Relaxed surfaces of Cu3O4 (C2/m)

Miller indices refer to the conventional cell with roughly a = 10.9 Å, b = 2.8 Å, c = 5.0 Å, beta = 108.2°. A slab's termination, or an adsorbate's site, needn't be the most stable one. Unless it was free, the lattice is the bulk crystal's, which may come from another functional.

A (100) slab (6 Cu and 8 O atoms, net moment 1.9 μB), relaxed in r2SCAN:
14
Lattice="2.8052 0 0 0 5.0043 0 0 0 22.1134" pbc="T T F"
Cu 1.403 3.771 7.147
O 0 4.985 7.079
O 0 2.562 7.153
Cu 0 1.231 8.464
O 0 4.928 9.782
O 0 2.465 9.871
Cu 1.403 3.717 9.879
Cu 0 1.864 12.234
O 1.403 3.116 12.242
O 1.403 0.653 12.332
Cu 1.403 4.349 13.649
O 1.403 0.596 15.034
Cu 0 1.809 14.967
O 1.403 3.019 14.96
